Relaxed crystal structures

CrMn4B3 (I4/mcm), relaxed in r2SCAN:
{"group": "I4/mcm", "cell": {"a": 5.434, "c": 10.077}, "sites": [["Cr", "4c", 0, 0, 0], ["Mn", "16l", 0.1729, 0.6729, 0.1449], ["B", "4a", 0, 0, 0.25], ["B", "8h", 0.3839, 0.8839, 0]]}

VMn4B3 (I4/mcm), relaxed in r2SCAN:
{"group": "I4/mcm", "cell": {"a": 5.518, "c": 9.865}, "sites": [["V", "4c", 0, 0, 0], ["Mn", "16l", 0.1755, 0.6755, 0.1426], ["B", "4a", 0, 0, 0.25], ["B", "8h", 0.3872, 0.8872, 0]]}

Fe4CoB3 (I4/mcm), relaxed in r2SCAN:
{"group": "I4/mcm", "cell": {"a": 5.311, "c": 10.086}, "sites": [["Co", "4c", 0, 0, 0], ["Fe", "16l", 0.1701, 0.6701, 0.1486], ["B", "4a", 0, 0, 0.25], ["B", "8h", 0.381, 0.881, 0]]}

CrFe4SiB2 (I4/mcm), relaxed in r2SCAN:
{"group": "I4/mcm", "cell": {"a": 5.564, "c": 10.206}, "sites": [["Cr", "4c", 0, 0, 0], ["Fe", "16l", 0.1666, 0.6666, 0.1384], ["Si", "4a", 0, 0, 0.25], ["B", "8h", 0.3799, 0.8799, 0]]}

Fe5BeB2 (I4/mcm), relaxed in r2SCAN:
{"group": "I4/mcm", "cell": {"a": 5.457, "c": 9.964}, "sites": [["Fe", "4c", 0, 0, 0], ["Fe", "16l", 0.1685, 0.6685, 0.1442], ["Be", "4a", 0, 0, 0.25], ["B", "8h", 0.381, 0.881, 0]]}

Fe4CoB3 (I4/mcm), relaxed in PBEsol:
{"group": "I4/mcm", "cell": {"a": 5.149, "c": 10.153}, "sites": [["Co", "4c", 0, 0, 0], ["Fe", "16l", 0.1693, 0.6693, 0.1494], ["B", "4a", 0, 0, 0.25], ["B", "8h", 0.3761, 0.8761, 0]]}

Fe4CoB3 (Fmm2), relaxed in r2SCAN:
{"group": "Fmm2", "cell": {"a": 9.877, "b": 7.61, "c": 7.595}, "sites": [["Co", "8d", 0.1427, 0, 0.17], ["Fe", "8d", 0.148, 0, 0.8299], ["Fe", "16e", 0.146, 0.1709, 0.4985], ["Fe", "8c", 0, 0.2472, 0.7495], ["B", "8b", 0.25, 0.25, 0.7472], ["B", "4a", 0, 0, 0.3803], ["B", "4a", 0, 0, 0.6173], ["B", "8c", 0, 0.1178, -0.0001]]}

Fe4CoB3 (Cmcm), relaxed in r2SCAN:
{"group": "Cmcm", "cell": {"a": 2.892, "b": 34.032, "c": 2.908}, "sites": [["Fe", "4c", 0, 0.5326, 0.25], ["Fe", "4c", 0, 0.9208, 0.25], ["Fe", "4c", 0, 0.145, 0.25], ["Fe", "4c", 0, 0.2282, 0.25], ["Co", "4c", 0, 0.3102, 0.25], ["B", "4c", 0, 0.9851, 0.25], ["B", "4c", 0, 0.5969, 0.25], ["B", "4c", 0, 0.3737, 0.25]]}
